Relaxed point defects in La4GaAg3 (Amm2)

Each is one defect in a periodic cell, named by the atoms that it adds and removes. Nearby atoms may have rearranged, and its site needn't be the most stable one. Unless it was free, the lattice is the bulk crystal's, which may come from another functional.

One La vacancy (Ag30Ga10La39, net moment 0.5 μB), relaxed in r2SCAN:
79
Lattice="0 -9.9387 -5.9562 0 19.8773 0 19.2452 0 0" pbc="T T T"
Ag 7.207 -7.973 -5.05
Ag 11.999 -7.951 -5.108
Ag 16.87 -7.951 -5.113
Ag 7.233 -3.958 -5.093
Ag 11.971 -3.993 -5.1
Ag 16.898 -3.998 -5.103
Ag 2.39 -3.95 -5.091
Ag 7.254 0 -5.056
Ag 11.993 0 -5.108
Ag 16.874 0 -5.119
Ag 2.39 3.95 -5.091
Ag 7.233 3.958 -5.093
Ag 11.971 3.993 -5.1
Ag 16.898 3.998 -5.103
Ag 7.207 7.973 -5.05
Ag 11.999 7.951 -5.108
Ag 16.87 7.951 -5.113
Ag 2.415 -7.98 -5.049
Ag 2.371 0 -5.045
Ag 2.415 7.98 -5.049
La 14.435 -5.951 -4.28
La 14.438 -2.019 -4.322
La 14.438 2.019 -4.322
La 14.435 5.951 -4.28
La 14.441 9.939 -4.283
La 0.061 -6.011 -4.228
La 4.807 -5.964 -4.224
La 9.562 -6.009 -4.225
La 0.003 -1.97 -4.191
La 4.821 -2.014 -4.212
La 9.609 -1.97 -4.188
La 0.003 1.97 -4.191
La 4.821 2.014 -4.212
La 9.609 1.97 -4.188
La 0.061 6.011 -4.228
La 4.807 5.964 -4.224
La 9.562 6.009 -4.225
La 9.672 9.939 -4.166
La 19.186 9.939 -4.161
La 12.143 0 -1.721
La 16.713 0 -1.735
La 2.271 3.974 -1.663
La 7.349 3.974 -1.664
La 11.861 3.966 -1.693
La 17.014 3.96 -1.694
La 11.981 7.941 -1.692
La 16.891 7.94 -1.697
La 2.388 7.978 -1.699
La 7.234 7.978 -1.702
La 2.388 11.899 -1.699
La 7.234 11.9 -1.702
La 11.981 11.936 -1.692
La 16.891 11.938 -1.697
La 2.271 15.904 -1.663
La 7.349 15.903 -1.664
La 11.861 15.912 -1.693
La 17.014 15.917 -1.694
La 2.523 0 -1.574
La 7.103 0 -1.58
Ga 19.227 1.733 -0.919
Ga 9.639 1.751 -0.916
Ag 14.433 2.125 -0.902
Ag 4.81 5.938 -0.874
Ag 14.435 5.884 -0.905
Ga 0.027 6.034 -0.857
Ga 9.599 6.041 -0.857
Ga 0.027 9.939 -0.864
Ga 9.597 9.939 -0.867
Ag 14.435 9.939 -0.908
Ga 0.027 13.843 -0.857
Ga 9.599 13.837 -0.857
Ag 4.81 13.939 -0.874
Ag 14.435 13.993 -0.905
Ag 14.433 17.752 -0.902
Ga 9.639 18.126 -0.916
Ga 19.227 18.145 -0.919
Ag 4.811 2.122 -0.818
Ag 4.811 17.755 -0.818
Ag 4.811 9.939 -0.691
